Relaxed surfaces of SrCaC2O6 (R-3)

Miller indices refer to the conventional cell with roughly a = 5.1 Å, c = 17.7 Å. A slab's termination, or an adsorbate's site, needn't be the most stable one. Unless it was free, the lattice is the bulk crystal's, which may come from another functional.

A (10-14) slab (8 C, 4 Ca, 24 O and 4 Sr atoms), relaxed in r2SCAN with the first 20 atoms held:
40
Lattice="5.1104 0 0 0 8.3168 0 0 0 26.4687" pbc="T T F"
O 2.026 3.313 10.819
O 3.306 7.503 10.969
C 2.555 4.152 11.638
O 1.275 8.153 11.615
Sr 0 2.036 11.675
O 3.835 4.236 11.735
Ca 0 6.195 11.675
C 2.555 8.238 11.712
O 1.804 4.887 12.381
O 3.085 0.759 12.531
O 4.581 6.454 13.937
O 0.751 2.326 14.088
O 3.83 2.977 14.734
Ca 2.555 1.018 14.794
C 0 3.061 14.83
Sr 2.555 5.177 14.794
C 0 7.292 14.757
O 1.28 7.376 14.854
O 4.36 8.027 15.5
O 0.529 3.9 15.65
O 4.507 0.115 7.839
O 1.141 4.574 7.954
O 4.035 4.785 8.307
C 0.089 0.948 8.488
O 1.391 0.929 8.455
Ca 2.626 2.934 8.613
C 0.146 5.1 8.558
Sr 2.645 6.977 8.594
O 4.622 1.865 9.221
O 0.376 6.037 9.43
O 2.18 1.176 17.039
O 3.043 5.348 17.247
Sr 5.021 0.236 17.874
C 2.409 2.113 17.911
Ca 5.04 4.279 17.856
O 1.164 6.284 18.014
C 2.466 6.265 17.98
O 3.631 2.428 18.162
O 1.414 2.639 18.514
O 3.159 7.098 18.629

A (01-12) slab (6 C, 3 Ca, 18 O and 3 Sr atoms), relaxed in r2SCAN:
30
Lattice="5.1104 0 0 0 6.5614 0 0 0 29.3157" pbc="T T F"
O 1.042 6.496 9.229
O 4.044 0.539 9.597
C 4.969 6.191 9.555
O 4.646 4.98 9.93
Sr 5.048 2.563 10.635
Ca 2.553 5.819 10.776
O 2.126 3.552 11.463
O 0.895 0.559 12
O 3.889 0.087 12.566
C 2.624 3.227 12.621
C 0.045 0.003 12.782
O 3.904 3.235 12.756
O 1.869 2.892 13.594
O 0.476 5.938 13.824
Sr 2.555 0.591 14.658
Ca 0 3.872 14.658
O 4.634 1.806 15.492
O 3.242 4.852 15.722
C 5.065 1.179 16.533
O 1.206 4.508 16.559
O 1.221 1.096 16.749
C 2.486 4.517 16.694
O 4.215 0.623 17.316
O 2.984 4.192 17.852
Ca 2.557 1.924 18.54
Sr 0.062 5.181 18.68
O 0.464 2.764 19.385
O 1.067 0.643 19.719
C 0.141 1.552 19.761
O 4.068 1.247 20.087

A (10-17) slab (20 C, 10 Ca, 60 O and 10 Sr atoms), relaxed in r2SCAN with the first 34 atoms held:
100
Lattice="10.2208 0 0 -2.5552 11.8739 0 0 0 26.461" pbc="T T F"
O 1.275 6.213 11.566
O 6.385 6.213 11.566
C 2.555 6.32 11.637
C 7.666 6.32 11.637
O 2.026 1.334 12.069
O 7.136 1.334 12.069
Ca 0 4.339 12.138
Ca 5.11 4.339 12.138
O 3.085 7.344 12.208
O 8.195 7.344 12.208
C 2.555 2.358 12.64
C 7.666 2.358 12.64
O 3.835 2.465 12.711
O 8.946 2.465 12.711
Sr 0 0.327 13.23
Sr 5.11 0.327 13.23
O 1.804 3.262 13.163
O 6.915 3.262 13.163
O 0.751 9.265 13.298
O 5.861 9.265 13.298
O -1.28 10.062 13.75
O 3.83 10.062 13.75
C 0 10.169 13.821
C 5.11 10.169 13.821
O -0.529 5.183 14.253
O 4.581 5.183 14.253
Ca 2.555 8.188 14.323
Ca 7.666 8.188 14.323
O 0.529 11.193 14.392
O 5.64 11.193 14.392
C 0 6.207 14.824
C 5.11 6.207 14.824
O 1.28 6.314 14.895
O 6.391 6.314 14.895
O 1.296 5.669 7.815
O 3.981 5.828 7.817
O -0.932 5.594 7.927
C 0.143 6.186 8.139
Ca 2.475 7.594 8.19
C 4.985 6.489 8.313
O 6.143 6.032 8.375
O 0.211 7.377 8.678
O 4.683 7.689 8.76
O 6.355 1.885 8.947
O 1.167 1.797 8.965
O 4.115 1.886 9.043
Sr 2.724 4.055 8.984
Sr 7.661 4.29 9.006
O 9.184 2.1 9.287
C 5.254 2.405 9.327
C 0.181 2.473 9.431
O 2.033 9.355 9.758
Ca 2.658 0.455 10.041
Ca 7.774 0.47 10.025
O 5.276 3.531 9.969
O 0.433 3.587 10.034
O 7.493 9.166 10.157
C 2.638 10.341 10.317
O 3.921 10.435 10.286
C 7.8 10.304 10.595
O -1.173 10.64 10.702
Sr -0.131 8.318 10.918
O 1.955 11.253 10.928
Sr 5.265 8.378 11.007
O 6.896 11.154 10.998
O 3.302 5.422 11.081
O 8.415 5.41 11.121
O 4.361 7.117 15.34
O -0.747 7.105 15.38
O 0.6 1.274 15.533
O 5.88 1.373 15.463
Sr 7.511 4.149 15.454
Sr 2.686 4.21 15.543
O 3.728 1.887 15.759
C 4.976 2.224 15.866
C -0.083 2.186 16.144
O 8.855 2.092 16.175
O 5.283 3.361 16.304
Ca 2.453 0.198 16.42
Ca 7.557 0.183 16.436
O 2.123 8.94 16.427
O 7.5 8.996 16.492
O 0.522 3.172 16.703
C 2.374 10.054 17.03
C 7.522 10.122 17.134
O 3.592 10.427 17.174
O -1.56 10.641 17.418
Sr 5.115 8.237 17.455
Sr -0.169 8.472 17.477
O 6.421 10.642 17.514
O 1.388 10.73 17.496
O 8.093 4.838 17.701
O 2.345 5.15 17.783
C 7.791 6.038 18.148
O 6.633 6.495 18.086
Ca 0.08 4.933 18.271
C 2.412 6.341 18.322
O 3.488 6.933 18.534
O -1.426 6.699 18.644
O 1.26 6.858 18.646

A (10-11) slab (12 C, 6 Ca, 36 O and 6 Sr atoms), relaxed in r2SCAN with the first 26 atoms held:
60
Lattice="5.1104 0 0 0 12.0869 0 0 0 28.4244" pbc="T T F"
O 2.026 1.536 11.992
O 4.581 7.579 11.992
Sr 0 0 12.066
O 0.529 4.508 12.141
Sr 2.555 6.043 12.066
O 3.085 10.551 12.141
C 2.555 1.831 13.127
C 0 7.874 13.127
O 3.835 1.853 13.253
O 1.28 7.897 13.253
O 1.804 2.077 14.142
O 4.36 8.12 14.142
Ca 0 3.562 14.212
Ca 2.555 9.605 14.212
O 3.306 5.047 14.282
O 0.751 11.09 14.282
O 1.275 5.271 15.172
O 3.83 11.314 15.172
C 2.555 5.293 15.298
C 0 11.336 15.298
O 4.581 2.616 16.284
O 2.026 8.66 16.284
Sr 2.555 1.08 16.358
O 3.085 5.588 16.433
Sr 0 7.124 16.358
O 0.529 11.632 16.433
O 4.906 11.669 7.825
Sr 2.426 10.963 8.099
O 1.715 8.617 8.213
O 3.714 7.64 8.416
C 5.09 0.436 8.766
C 2.535 7.81 8.824
O 1.175 0.861 9.001
O 4.105 0.817 9.513
O 2.099 7.235 9.914
Ca 0.11 8.428 9.882
Ca 2.527 2.49 9.97
O 0.655 3.733 10.05
O 3.574 10.077 10.052
O 1.441 10.387 10.635
C 2.693 10.316 10.95
O 3.778 4.127 10.975
C 5.074 4.117 11.037
C 0.036 3.007 17.387
O 1.332 2.996 17.45
C 2.418 8.894 17.475
O 3.669 8.823 17.789
O 4.455 3.391 18.375
O 1.536 9.133 18.372
Ca 2.584 4.634 18.455
Ca 5 10.782 18.543
O 3.012 11.976 18.51
O 1.006 6.307 18.912
O 3.935 6.263 19.423
C 2.576 11.401 19.6
C 0.021 6.688 19.658
O 1.396 11.571 20.008
O 3.396 10.594 20.212
Sr 2.685 8.248 20.326
O 0.204 7.542 20.599
